Relaxed structures from a DFT study of an N vacancy near the interface of Si4O5N2 on Si(001)

They can include metastable forms and reference structures, such as a clean host or a free molecule. Learned potentials proposed many of the starting structures, and made any amorphous part.

A periodic cell (H6N21O54Si154, charge -1), relaxed in r2SCAN:
235
Lattice="11.5491 0 0 0 11.5491 0 -0.5436 -0.5228 28.8671" pbc="T T T"
O 10.888 7.274 0.124
O 0.43 11.311 0.304
O 3.333 11.296 0.348
Si 10.33 11.359 0.446
Si 9.317 3.8 0.578
O 5.131 6.007 0.591
Si 4.978 11.234 0.635
Si 2.226 3.512 0.654
Si 4.556 7.521 0.655
Si 5.238 3.251 0.831
Si 9.456 7.408 0.976
Si 2.263 7.565 1.048
Si 1.871 11.319 1.133
Si 9.575 1.735 1.788
O 5.542 8.045 1.847
Si 9.565 9.54 1.94
Si 5.481 5.218 2.028
Si 1.805 5.487 2.024
Si 5.512 1.433 2.152
Si 1.856 1.796 2.242
Si 9.393 5.487 2.224
Si 5.55 9.637 2.292
Si 1.837 9.402 2.409
Si 7.609 1.688 3.266
Si 11.361 1.825 3.402
Si 11.415 5.531 3.428
Si 7.403 5.583 3.41
Si 7.636 9.625 3.384
Si 3.663 5.534 3.507
Si 11.342 9.431 3.512
Si 3.716 1.702 3.639
Si 3.712 9.55 3.756
Si 7.51 3.627 4.73
Si 7.514 7.586 4.703
Si 11.368 7.475 4.812
Si 11.37 11.423 4.784
Si 7.597 11.454 4.82
Si 3.712 3.665 4.921
Si 11.385 3.673 4.855
Si 3.713 7.49 4.878
Si 3.658 11.431 5.065
Si 9.421 7.513 6.137
Si 1.754 3.661 6.237
Si 5.659 3.652 6.219
Si 9.424 3.682 6.162
Si 1.748 7.517 6.189
Si 5.656 7.537 6.187
Si 5.675 11.409 6.23
Si 9.488 11.423 6.196
Si 1.677 11.417 6.256
Si 9.431 5.612 7.541
Si 1.722 9.46 7.541
Si 9.457 9.461 7.513
Si 1.735 1.763 7.619
Si 5.639 1.75 7.603
Si 9.463 1.776 7.57
Si 1.755 5.611 7.578
Si 5.664 5.609 7.555
Si 5.631 9.464 7.558
Si 3.691 1.739 8.934
Si 7.55 1.747 8.949
Si 3.71 5.62 8.918
Si 11.365 5.622 8.927
Si 3.662 9.485 8.88
Si 7.552 9.478 8.916
Si 11.369 9.475 8.908
Si 11.371 1.768 8.959
Si 7.548 5.619 8.952
Si -0.167 -0.168 10.316
Si 3.676 -0.182 10.303
Si 7.539 -0.169 10.328
Si -0.168 3.686 10.292
Si 3.697 3.669 10.27
Si 7.536 3.672 10.278
Si -0.164 7.579 10.275
Si 3.673 7.584 10.259
Si 7.546 7.573 10.286
Si 9.449 3.642 11.621
Si 1.773 3.655 11.636
Si 5.617 3.68 11.634
Si 9.476 7.605 11.637
Si 5.598 7.655 11.615
Si 1.767 -0.176 11.695
Si 5.59 -0.165 11.683
Si 9.468 -0.159 11.695
Si 1.756 7.554 11.656
Si 9.486 5.612 12.846
Si 5.558 5.691 12.852
Si 5.588 1.763 13.034
Si 1.746 5.583 12.964
Si 1.758 1.756 13.064
Si 9.457 1.764 13.063
Si 1.799 9.456 13.086
Si 5.645 9.512 13.129
Si 9.456 9.492 13.09
Si 7.533 5.789 14.059
Si -0.221 5.439 14.266
Si 3.694 5.665 14.282
Si -0.17 1.712 14.448
Si 7.507 1.743 14.406
Si 3.688 1.828 14.441
Si -0.154 9.401 14.422
Si 3.72 9.481 14.51
Si 7.582 9.601 14.557
Si 7.367 3.886 15.314
Si -0.162 7.347 15.573
Si 7.589 7.52 15.653
Si -0.167 -0.239 15.809
Si 3.752 -0.084 15.816
Si 3.632 3.828 15.755
Si 3.727 7.482 15.804
Si -0.253 3.616 15.85
Si 7.646 -0.008 16.073
Si 9.093 3.856 16.809
Si 5.645 4.49 16.806
Si 1.699 6.916 16.896
Si 5.734 6.861 16.916
Si 9.516 6.996 16.937
Si 1.763 0.193 17.022
H 1.739 1.693 17.003
Si 1.717 4.397 17.072
Si 5.598 0.011 17.316
Si 9.71 -0.068 17.488
N 9.335 5.358 17.579
O 8.3 2.711 17.753
O 1.401 7.987 18.118
O 5.394 10.17 18.208
O 6.068 3.986 18.338
N 5.647 1.392 18.431
O 9.546 10.183 18.447
O 10.268 1.095 18.529
O 6.05 7.219 18.474
Si 6.91 2.621 18.61
O 1.977 3.742 18.558
N 9.703 7.563 18.561
Si 9.475 5.962 19.202
Si 1.864 -0.009 19.36
O 3.453 8.733 19.506
Si 9.365 8.935 19.476
Si 4.454 10.007 19.545
N 3.576 -0.046 19.607
Si 1.849 8.438 19.603
Si 4.552 1.377 19.812
Si 6.948 7.205 19.842
N 1.066 1.516 19.942
O 10.886 5.48 19.851
Si 10.893 1.321 20.035
Si 1.926 3.083 20.049
N 7.753 8.757 20.01
N 1.205 10.024 20.032
O 7.444 2.332 20.091
N 8.041 5.892 20.078
O 1.458 7.12 20.512
N 3.484 2.566 20.592
O 10.378 9.034 20.794
O 5.406 9.821 20.832
O 7.591 -0.235 20.924
O 10.643 -0.005 20.916
O 10.185 2.491 20.87
Si 0.519 5.799 20.905
H 5.926 7.14 20.893
O 1.349 4.354 20.973
Si 7.01 9.813 21.116
Si -0.077 10.191 21.172
Si 7.08 1.274 21.285
N 5.39 1.227 21.357
Si 7.536 5.146 21.708
H 2.927 0.55 22.09
Si 3.898 1.652 22.094
O 8.96 4.316 22.134
Si 9.341 2.779 22.253
O -0.189 6.27 22.281
O 8.024 1.816 22.473
O 7.93 6.625 22.546
O 7.28 9.277 22.63
O 0.565 10.319 22.667
Si 7.149 7.79 23.286
O 5.541 7.491 23.373
O 10.253 2.418 23.544
O 3.951 2.025 23.683
H 1.667 5.592 23.818
Si 11.068 6.445 23.87
H 6.95 4.524 24.197
Si 1.028 10.81 24.172
O 2.537 -0.137 24.399
O 9.737 5.696 24.431
O 3.164 7.987 24.422
N 0.915 5.619 24.497
O 0.093 0.489 24.639
Si 4.675 7.475 24.722
Si 3.587 1 24.932
Si 10.517 1.614 24.91
N 7.789 7.731 24.895
N 7.141 4.909 25.124
N 0.858 9.353 25.074
Si 8.388 6.088 25.245
Si 10.878 8.554 25.177
O 9.795 9.784 25.336
O 4.935 0.254 25.445
O 4.625 5.966 25.363
O 9.239 0.823 25.528
Si 2.177 8.451 25.642
N 5.347 8.591 25.85
O 10.986 2.706 26.004
Si 7.036 8.791 26.028
N 7.289 10.505 26.019
Si 5.769 5.091 26.142
Si 1.402 5.574 26.127
O 3.035 1.919 26.151
Si 8.947 10.911 26.164
O 2.519 4.464 26.503
O 1.933 7.073 26.483
O 10.896 7.804 26.635
Si 5.971 -0.107 26.657
O 2.946 9.439 26.661
N 5.132 3.619 26.79
N 8.847 6.099 26.9
Si 3.438 3.244 27.033
N 0.014 5.195 27.067
Si 4.434 9.113 27.185
O 6.548 1.26 27.317
Si -0.374 3.546 27.357
O 6.281 5.975 27.419
Si 10.432 6.444 27.392
O 7.444 8.33 27.543
O 9.306 10.915 27.764
Si 6.116 2.715 27.923
Si 7.62 6.74 27.917
N 5.122 10.531 27.895
O 0.757 2.767 28.203
O 4.345 7.909 28.247
O 9.925 3.531 28.354
O 7.458 3.426 28.482
H 1.138 7.328 28.601
N 3.227 2.929 28.75

A periodic cell (H6N21O54Si154, charge +1), relaxed in HSE06:
235
Lattice="11.5491 0 0 0 11.5491 0 -0.5436 -0.5228 28.8671" pbc="T T T"
O 10.946 7.26 0.173
O 0.387 11.345 0.322
O 3.295 11.302 0.312
Si 10.299 11.41 0.544
Si 2.231 3.556 0.638
Si 9.304 3.811 0.588
O 5.221 6.026 0.601
Si 4.934 11.235 0.614
Si 4.613 7.521 0.668
Si 5.203 3.306 0.799
Si 9.485 7.418 0.981
Si 2.308 7.57 1.017
Si 1.847 11.341 1.124
Si 9.569 1.776 1.846
O 5.569 8.073 1.86
Si 5.494 5.231 2.049
Si 1.809 5.512 2.021
Si 9.552 9.552 1.963
Si 5.48 1.463 2.103
Si 1.863 1.824 2.224
Si 9.376 5.501 2.231
Si 5.533 9.664 2.296
Si 1.823 9.408 2.374
Si 7.575 1.715 3.263
Si 11.376 1.859 3.416
Si 7.399 5.597 3.438
Si 11.411 5.551 3.423
Si 7.618 9.646 3.395
Si 3.659 5.555 3.505
Si 11.343 9.437 3.513
Si 3.713 1.72 3.627
Si 3.687 9.561 3.743
Si 7.498 3.638 4.744
Si 7.499 7.608 4.713
Si 7.583 -0.069 4.82
Si 11.358 7.487 4.815
Si 11.371 11.44 4.777
Si 3.707 3.681 4.915
Si 11.386 3.701 4.864
Si 3.701 7.507 4.875
Si 3.646 11.445 5.051
Si 9.409 7.528 6.14
Si 9.482 -0.107 6.189
Si 1.753 3.682 6.238
Si 5.646 3.668 6.223
Si 9.418 3.694 6.166
Si 1.738 7.528 6.189
Si 5.64 7.552 6.19
Si 5.66 11.421 6.225
Si 1.67 11.432 6.252
Si 9.417 5.625 7.543
Si 1.71 9.472 7.534
Si 9.444 9.478 7.509
Si 1.723 1.778 7.613
Si 5.625 1.762 7.598
Si 9.455 1.789 7.573
Si 1.746 5.625 7.582
Si 5.647 5.624 7.557
Si 5.616 9.479 7.556
Si 3.677 1.751 8.924
Si 7.536 1.758 8.948
Si 3.697 5.634 8.92
Si 11.352 5.631 8.927
Si 3.647 9.496 8.873
Si 7.537 9.489 8.912
Si 11.356 9.487 8.902
Si 11.364 1.779 8.96
Si 7.532 5.63 8.953
Si -0.178 -0.161 10.313
Si 3.656 -0.169 10.288
Si 7.52 -0.16 10.325
Si -0.179 3.697 10.295
Si 3.681 3.678 10.262
Si 7.518 3.683 10.28
Si -0.178 7.589 10.271
Si 3.655 7.598 10.257
Si 7.527 7.583 10.286
Si 9.434 3.65 11.621
Si 1.765 3.664 11.635
Si 5.592 3.686 11.633
Si 9.46 7.613 11.631
Si 5.575 7.662 11.615
Si 1.758 -0.167 11.688
Si 5.561 -0.159 11.668
Si 9.452 -0.152 11.686
Si 1.741 7.565 11.655
Si 9.478 5.622 12.845
Si 5.523 5.696 12.852
Si 5.555 1.762 13.022
Si 1.745 5.593 12.963
Si 1.74 1.762 13.056
Si 9.433 1.766 13.057
Si 1.793 9.467 13.081
Si 5.607 9.524 13.119
Si 9.442 9.499 13.081
Si 7.508 5.778 14.036
Si -0.22 5.453 14.259
Si 3.676 5.673 14.315
Si -0.19 1.722 14.434
Si 7.471 1.729 14.387
Si 3.662 1.819 14.44
Si -0.16 9.43 14.406
Si 3.698 9.466 14.53
Si 7.549 9.626 14.523
Si 7.319 3.868 15.287
Si -0.125 7.377 15.549
Si 7.523 7.541 15.591
Si -0.198 -0.216 15.806
Si 3.716 -0.093 15.823
Si -0.278 3.62 15.832
Si 3.591 3.808 15.759
Si 3.715 7.479 15.87
Si 7.597 -0.011 16.066
Si 9.053 3.854 16.754
Si 5.605 4.457 16.789
Si 9.481 7.073 16.777
Si 5.757 6.806 16.933
Si 1.682 6.867 16.946
Si 1.728 0.205 17.027
H 1.72 1.706 17.052
Si 1.679 4.374 17.074
Si 5.549 -0.03 17.327
N 9.302 5.417 17.441
Si 9.662 -0.029 17.465
O 8.273 2.764 17.785
O 5.316 10.131 18.239
O 6.013 3.968 18.34
O 1.384 7.748 18.316
N 5.619 1.36 18.445
N 9.74 7.631 18.43
O 9.488 10.237 18.45
O 10.21 1.124 18.539
O 6.234 6.999 18.505
Si 6.868 2.617 18.605
O 1.892 3.781 18.61
Si 9.646 6.022 18.966
Si 1.815 -0.039 19.361
Si 9.372 8.955 19.414
N 3.524 -0.082 19.642
O 11.016 5.465 19.638
O 3.387 8.685 19.642
Si 4.396 9.966 19.587
Si 1.784 8.385 19.731
Si 4.503 1.345 19.798
Si 7.078 7.126 19.871
Si 10.835 1.319 20.034
N 1.008 1.501 19.965
N 7.776 8.706 20
O 7.365 2.371 20.121
Si 1.875 3.049 20.055
N 8.411 5.947 20.132
N 1.151 9.997 20.055
N 3.441 2.551 20.583
O 7.535 -0.251 20.809
O 1.277 7.132 20.789
O 10.347 9.028 20.767
O 5.4 9.739 20.834
O 10.571 -0.004 20.911
O 10.121 2.493 20.915
Si 0.446 5.72 20.881
H 6.116 6.905 20.953
O 1.252 4.306 21.055
Si 7.005 9.792 21.061
Si 7.008 1.229 21.232
Si -0.131 10.204 21.185
N 5.333 1.192 21.343
Si 8.904 5.654 21.708
H 2.862 0.551 22.092
Si 3.848 1.633 22.081
O 10.643 5.905 22.119
Si 9.251 2.645 22.288
O 8.715 4.184 22.293
O 7.949 1.701 22.465
O 8.126 6.723 22.593
O 7.354 9.314 22.582
O 0.517 10.392 22.667
O 5.669 7.478 23.325
Si 7.239 7.883 23.317
O 10.162 2.429 23.592
O 3.951 2.05 23.65
H 0.662 4.404 23.892
Si 10.661 6.134 23.936
O 10.767 7.734 24.142
H 7.178 4.411 24.232
Si 1.014 10.894 24.156
N 0.58 5.321 24.317
O 3.277 8.074 24.291
O 2.515 -0.058 24.354
O 0.057 0.548 24.647
Si 4.755 7.505 24.662
Si 3.602 1.027 24.908
N 7.859 7.786 24.894
Si 10.485 1.648 24.979
N 7.257 4.951 25.081
N 0.908 9.465 25.086
Si 8.52 6.131 25.201
O 4.718 5.997 25.289
O 4.923 0.229 25.39
Si 10.943 8.769 25.409
Si 2.219 8.454 25.477
O 9.82 9.91 25.521
O 9.212 0.905 25.631
N 5.399 8.598 25.818
Si 1.308 5.469 25.908
O 10.982 2.795 25.991
O 1.783 6.995 26.021
Si 7.076 8.829 26.039
N 7.279 10.545 26.039
O 3.084 1.931 26.139
Si 5.85 5.119 26.089
O 2.487 4.424 26.262
Si 8.898 11.011 26.299
Si 5.916 -0.105 26.648
N 5.155 3.676 26.736
O 2.956 9.26 26.651
N 8.981 6.176 26.847
O 10.993 7.92 26.774
Si 3.447 3.301 26.964
N 0.052 5.222 27.05
Si 4.462 9.057 27.173
O 6.454 1.277 27.292
O 6.399 5.99 27.346
Si -0.384 3.589 27.389
Si 10.538 6.508 27.447
O 7.508 8.353 27.529
Si 6.093 2.746 27.908
Si 7.715 6.765 27.878
N 5.077 10.511 27.864
O 9.201 11.028 27.886
O 0.737 2.786 28.203
O 4.429 7.851 28.224
O 9.913 3.597 28.365
O 7.467 3.39 28.456
H 1.27 7.271 28.512
N 3.214 3.044 28.683

A periodic cell (H6N21O54Si154, charge +1), relaxed in HSE06:
235
Lattice="11.5491 0 0 0 11.5491 0 -0.5436 -0.5228 28.8671" pbc="T T T"
O 10.907 7.264 0.136
O 0.409 11.323 0.312
O 3.302 11.286 0.328
Si 10.316 11.367 0.483
Si 9.292 3.797 0.566
O 5.139 6.023 0.594
Si 4.941 11.234 0.628
Si 2.195 3.535 0.664
Si 4.552 7.527 0.668
Si 5.175 3.282 0.823
Si 9.478 7.411 1.006
Si 2.259 7.564 1.052
Si 1.853 11.326 1.135
Si 9.564 1.747 1.799
O 5.563 8.071 1.82
Si 5.464 5.233 2.035
Si 1.792 5.497 2.043
Si 9.562 9.548 1.963
Si 5.478 1.451 2.127
Si 1.849 1.804 2.241
Si 9.385 5.478 2.226
Si 5.54 9.652 2.29
Si 1.819 9.407 2.403
Si 7.584 1.702 3.254
Si 11.354 1.838 3.407
Si 11.402 5.535 3.44
Si 7.391 5.589 3.413
Si 7.623 9.636 3.391
Si 3.651 5.549 3.515
Si 11.338 9.439 3.528
Si 3.704 1.711 3.64
Si 3.698 9.553 3.748
Si 7.499 3.634 4.73
Si 7.503 7.596 4.705
Si 7.586 -0.077 4.817
Si 11.355 7.481 4.82
Si 11.363 11.437 4.788
Si 3.706 3.675 4.922
Si 11.377 3.68 4.864
Si 3.702 7.502 4.882
Si 3.649 11.436 5.06
Si 9.408 7.525 6.142
Si 9.478 -0.109 6.197
Si 1.749 3.674 6.238
Si 5.651 3.665 6.219
Si 9.413 3.692 6.165
Si 1.737 7.527 6.191
Si 5.647 7.549 6.188
Si 5.666 11.421 6.227
Si 1.67 11.429 6.256
Si 9.421 5.624 7.543
Si 1.712 9.472 7.538
Si 9.447 9.476 7.513
Si 1.729 1.776 7.616
Si 5.633 1.763 7.599
Si 9.456 1.79 7.576
Si 1.748 5.623 7.579
Si 5.655 5.622 7.554
Si 5.624 9.477 7.555
Si 3.685 1.756 8.924
Si 3.703 5.636 8.915
Si 11.358 5.636 8.927
Si 3.654 9.5 8.872
Si 7.543 9.493 8.916
Si 11.361 9.49 8.906
Si 7.541 1.763 8.951
Si 11.369 1.784 8.961
Si 7.538 5.634 8.953
Si -0.169 -0.154 10.315
Si 3.667 -0.162 10.288
Si 7.53 -0.154 10.326
Si -0.168 3.704 10.295
Si 3.69 3.685 10.261
Si 7.528 3.69 10.28
Si -0.168 7.594 10.274
Si 3.666 7.602 10.254
Si 7.537 7.588 10.286
Si 1.778 3.675 11.637
Si 5.602 3.699 11.629
Si 9.445 3.662 11.619
Si 9.47 7.622 11.632
Si 5.586 7.673 11.613
Si 1.77 -0.156 11.69
Si 5.572 -0.147 11.67
Si 9.463 -0.14 11.687
Si 1.754 7.574 11.656
Si 9.491 5.632 12.845
Si 5.538 5.707 12.85
Si 5.571 1.779 13.02
Si 1.763 5.605 12.967
Si 1.755 1.776 13.059
Si 9.449 1.781 13.056
Si 1.811 9.478 13.081
Si 5.623 9.537 13.117
Si 9.455 9.511 13.08
Si 7.52 5.795 14.035
Si -0.205 5.466 14.258
Si 3.699 5.691 14.318
Si -0.177 1.738 14.437
Si 3.682 1.84 14.439
Si 7.488 1.757 14.384
Si -0.144 9.441 14.401
Si 3.719 9.483 14.531
Si 7.563 9.646 14.523
Si 7.343 3.893 15.297
Si -0.112 7.391 15.544
Si 7.539 7.56 15.586
Si -0.177 -0.207 15.801
Si 3.743 -0.07 15.818
Si -0.257 3.64 15.837
Si 3.619 3.829 15.763
Si 3.747 7.498 15.874
Si 7.618 0.02 16.056
Si 9.08 3.884 16.764
Si 5.631 4.483 16.802
Si 9.493 7.096 16.777
Si 1.706 6.893 16.93
Si 1.752 0.241 17.009
H 1.736 1.743 17.014
Si 5.792 6.831 16.953
Si 1.705 4.401 17.072
Si 5.578 0.012 17.324
Si 9.68 -0.004 17.454
N 9.322 5.445 17.458
O 8.302 2.788 17.788
O 5.368 10.174 18.238
O 1.408 7.796 18.287
N 5.643 1.399 18.444
O 6.046 4 18.354
N 9.737 7.674 18.421
O 10.249 1.15 18.514
O 6.303 7.027 18.516
O 9.471 10.28 18.458
Si 6.898 2.645 18.61
O 1.93 3.817 18.61
Si 9.677 6.066 18.977
Si 1.85 0.011 19.34
Si 9.372 8.992 19.414
N 3.557 -0.038 19.627
O 11.069 5.533 19.626
O 3.432 8.731 19.596
Si 4.435 10.014 19.575
Si 1.832 8.437 19.692
Si 4.532 1.39 19.804
Si 7.121 7.153 19.901
Si 10.867 1.349 20.011
N 1.038 1.542 19.951
N 7.795 8.746 20.047
N 1.189 10.04 20.018
O 7.396 2.38 20.119
Si 1.902 3.093 20.058
N 8.478 6.006 20.174
N 3.458 2.58 20.601
O 10.382 9.049 20.744
O 1.36 7.194 20.759
O 5.413 9.788 20.841
O 7.566 -0.225 20.9
O 10.608 0.021 20.886
O 10.149 2.513 20.889
Si 0.507 5.799 20.858
O 1.29 4.369 21.049
H 6.134 6.918 20.958
Si 7.011 9.821 21.112
Si -0.098 10.227 21.14
Si 7.033 1.272 21.261
N 5.354 1.232 21.354
Si 8.994 5.742 21.76
H 2.885 0.537 22.073
Si 3.855 1.635 22.088
O 10.777 6.096 22.112
Si 9.309 2.688 22.277
O 8.857 4.245 22.264
O 7.965 1.801 22.476
O 8.13 6.797 22.579
O 7.291 9.32 22.643
O 0.531 10.359 22.632
O 5.637 7.423 23.37
Si 7.198 7.873 23.352
O 10.221 2.377 23.559
O 3.92 2.018 23.668
H 0.891 4.695 23.793
Si 10.959 6.478 23.902
Si 1.013 10.823 24.133
H 7.067 4.368 24.317
N 0.815 5.571 24.3
O 3.223 8.018 24.322
O 2.516 -0.135 24.364
O 9.628 5.702 24.411
O 0.073 0.474 24.642
Si 4.703 7.47 24.696
Si 3.576 0.985 24.92
Si 10.504 1.589 24.945
N 7.802 7.757 24.946
N 0.852 9.337 24.988
N 7.111 4.933 25.15
Si 10.881 8.603 25.237
Si 8.339 6.104 25.331
O 4.92 0.225 25.405
O 4.612 5.979 25.352
O 9.786 9.796 25.358
Si 2.191 8.432 25.518
O 9.226 0.817 25.561
N 5.34 8.584 25.838
O 10.996 2.711 25.983
Si 1.34 5.514 25.97
N 7.27 10.508 26.041
O 3.034 1.887 26.146
Si 7.011 8.804 26.085
Si 5.731 5.101 26.162
O 1.835 7.024 26.238
Si 8.922 10.913 26.212
O 2.449 4.396 26.324
O 10.892 7.801 26.636
O 2.912 9.37 26.603
Si 5.923 -0.112 26.655
N 5.089 3.635 26.779
N 8.849 6.124 26.94
Si 3.392 3.245 26.999
N -0.006 5.186 26.998
Si 4.394 9.091 27.172
O 6.468 1.268 27.301
Si -0.404 3.548 27.355
O 6.289 5.994 27.405
Si 10.446 6.439 27.417
O 7.419 8.334 27.584
O 9.286 10.902 27.792
Si 6.062 2.721 27.933
N 5.068 10.515 27.869
Si 7.612 6.749 27.968
O 0.704 2.784 28.224
O 4.294 7.886 28.221
O 9.863 3.553 28.297
O 7.416 3.402 28.487
H 1.197 7.276 28.561
N 3.176 2.986 28.715

A periodic cell (H6N21O54Si154, net moment 1 μB), relaxed in HSE06:
235
Lattice="11.5491 0 0 0 11.5491 0 -0.5436 -0.5228 28.8671" pbc="T T T"
O 10.924 7.323 0.047
O 0.421 11.337 0.308
O 3.329 11.316 0.34
Si 10.326 11.39 0.471
Si 2.24 3.554 0.639
Si 9.336 3.819 0.571
O 5.194 6.033 0.601
Si 4.969 11.249 0.63
Si 4.593 7.532 0.669
Si 5.243 3.294 0.822
Si 9.498 7.426 0.918
Si 2.294 7.575 1.037
Si 1.869 11.342 1.126
Si 9.583 1.763 1.801
O 5.556 8.072 1.865
Si 9.569 9.548 1.929
Si 5.505 5.243 2.043
Si 1.821 5.509 2.03
Si 5.507 1.462 2.132
Si 1.863 1.824 2.224
Si 9.411 5.521 2.201
Si 5.547 9.663 2.3
Si 1.837 9.416 2.39
Si 7.605 1.71 3.26
Si 11.373 1.848 3.403
Si 7.427 5.608 3.412
Si 11.423 5.55 3.425
Si 7.64 9.643 3.38
Si 3.674 5.555 3.51
Si 11.345 9.441 3.504
Si 3.717 1.723 3.629
Si 3.703 9.566 3.753
Si 7.514 3.646 4.727
Si 7.514 7.608 4.706
Si 7.597 -0.076 4.814
Si 11.367 7.49 4.813
Si 11.371 11.437 4.776
Si 3.713 3.682 4.919
Si 11.386 3.692 4.856
Si 3.71 7.509 4.88
Si 3.652 11.451 5.058
Si 9.417 7.528 6.14
Si 9.486 -0.111 6.191
Si 1.754 3.676 6.238
Si 5.659 3.668 6.216
Si 9.422 3.694 6.163
Si 1.744 7.53 6.192
Si 5.652 7.552 6.188
Si 5.67 11.422 6.224
Si 1.673 11.43 6.254
Si 9.42 5.625 7.542
Si 1.714 9.473 7.543
Si 9.447 9.476 7.513
Si 1.726 1.775 7.619
Si 5.631 1.763 7.6
Si 9.453 1.787 7.571
Si 1.746 5.623 7.582
Si 5.653 5.622 7.556
Si 5.621 9.479 7.558
Si 3.682 1.747 8.934
Si 3.699 5.629 8.921
Si 11.351 5.63 8.928
Si 3.653 9.495 8.883
Si 7.54 9.488 8.918
Si 11.356 9.487 8.907
Si 7.539 1.756 8.953
Si 11.359 1.776 8.958
Si 7.534 5.629 8.955
Si -0.186 -0.16 10.317
Si 3.662 -0.173 10.309
Si 7.522 -0.162 10.333
Si -0.189 3.692 10.292
Si 3.678 3.677 10.272
Si 7.517 3.682 10.284
Si -0.185 7.588 10.273
Si 3.655 7.592 10.264
Si 7.526 7.581 10.29
Si 9.43 3.647 11.627
Si 1.75 3.659 11.636
Si 5.594 3.683 11.641
Si 9.456 7.611 11.639
Si 5.576 7.656 11.624
Si 1.746 -0.171 11.694
Si 5.573 -0.164 11.694
Si 9.448 -0.156 11.701
Si 1.731 7.56 11.657
Si 9.469 5.619 12.851
Si 5.526 5.691 12.864
Si 5.564 1.767 13.045
Si 1.711 5.587 12.963
Si 1.731 1.76 13.061
Si 9.426 1.766 13.069
Si 1.768 9.461 13.085
Si 5.618 9.509 13.141
Si 9.432 9.493 13.097
Si 7.51 5.777 14.056
Si -0.247 5.451 14.286
Si 3.649 5.663 14.287
Si -0.199 1.716 14.443
Si 7.478 1.741 14.424
Si 3.654 1.823 14.442
Si -0.18 9.406 14.433
Si 3.68 9.481 14.513
Si 7.558 9.591 14.568
Si 7.346 3.889 15.336
Si -0.169 7.358 15.606
Si 7.569 7.496 15.653
Si -0.212 -0.227 15.808
Si 3.697 -0.087 15.824
Si 3.579 3.818 15.752
Si 3.666 7.481 15.805
Si -0.291 3.61 15.85
Si 7.588 -0.021 16.088
Si 9.063 3.844 16.843
Si 5.589 4.485 16.783
Si 5.681 6.852 16.869
Si 9.501 6.981 16.945
Si 1.709 0.206 17.032
H 1.696 1.707 17.024
Si 1.671 6.873 16.952
Si 1.671 4.378 17.078
Si 5.525 -0.011 17.337
Si 9.655 -0.067 17.48
N 9.382 5.338 17.63
O 8.235 2.723 17.798
O 5.282 10.161 18.244
O 5.982 3.984 18.328
O 1.382 7.798 18.284
O 5.977 7.224 18.438
O 9.508 10.177 18.436
O 10.196 1.086 18.543
N 5.58 1.377 18.452
Si 6.823 2.627 18.613
O 1.878 3.767 18.594
N 9.663 7.564 18.579
Si 9.467 5.984 19.216
Si 1.78 -0.02 19.371
Si 9.326 8.95 19.475
N 3.487 -0.054 19.645
O 3.364 8.717 19.636
Si 4.359 9.998 19.592
Si 1.762 8.393 19.733
Si 4.465 1.368 19.815
Si 6.866 7.252 19.781
Si 10.82 1.312 20.041
N 0.987 1.517 19.959
N 7.96 5.907 20.016
N 7.699 8.766 19.985
N 1.116 10.012 20.046
O 7.306 2.409 20.134
Si 1.841 3.091 20.073
O 10.716 5.567 20.147
N 3.412 2.576 20.594
O 1.288 7.172 20.766
O 10.297 9.057 20.819
O 5.354 9.811 20.849
O 7.513 -0.213 20.865
O 10.567 0.003 20.939
O 10.082 2.479 20.878
H 5.88 7.123 20.868
O 1.252 4.337 21.037
Si 6.957 9.831 21.089
Si 0.405 5.791 21.183
Si -0.142 10.206 21.205
Si 6.973 1.27 21.264
N 5.297 1.213 21.359
Si 7.664 5.311 21.602
H 2.819 0.594 22.116
Si 3.816 1.666 22.096
O 8.769 4.252 22.128
Si 9.234 2.714 22.25
O 7.91 1.786 22.476
O 7.883 6.652 22.511
O 7.286 9.304 22.594
O 0.544 10.388 22.673
O 5.541 7.527 23.342
Si 7.134 7.846 23.284
O 10.132 2.461 23.558
Si -0.411 6.178 23.552
O 3.943 2.072 23.669
H 1.659 5.143 23.718
O 10.892 7.789 23.857
Si 1.026 10.904 24.161
O 9.757 5.623 24.28
O 2.528 -0.05 24.384
H 7.17 4.225 24.357
N 0.94 5.461 24.353
O 3.193 8.068 24.383
O 0.067 0.576 24.595
Si 4.683 7.515 24.704
Si 3.598 1.053 24.931
Si 10.48 1.664 24.921
N 7.809 7.738 24.853
N 7.172 4.936 25.071
N 0.89 9.492 25.12
Si 8.458 6.085 25.162
Si 10.919 8.728 25.196
O 4.658 6 25.317
O 4.93 0.275 25.428
O 9.785 9.872 25.352
O 9.217 0.879 25.561
Si 2.189 8.507 25.597
N 5.375 8.605 25.838
O 10.971 2.755 25.991
Si 1.399 5.556 26.006
Si 7.065 8.808 26.006
N 7.283 10.529 26.014
Si 5.8 5.117 26.096
O 3.062 1.966 26.15
Si 8.924 10.971 26.202
O 1.859 7.082 26.304
O 2.549 4.502 26.434
O 10.9 7.829 26.53
Si 5.952 -0.094 26.652
O 2.97 9.399 26.679
N 5.161 3.657 26.762
N 8.905 6.116 26.812
Si 3.46 3.299 27.018
N 0.035 5.222 26.99
Si 4.465 9.103 27.191
O 6.516 1.279 27.303
Si -0.364 3.591 27.346
Si 10.476 6.482 27.322
O 6.334 6.007 27.351
O 7.511 8.339 27.497
Si 7.684 6.746 27.847
O 9.284 10.96 27.79
Si 6.125 2.743 27.914
N 5.124 10.535 27.89
O 0.778 2.824 28.179
O 4.392 7.899 28.247
O 9.952 3.589 28.359
O 7.489 3.416 28.457
H 1.214 7.292 28.558
N 3.242 2.999 28.731
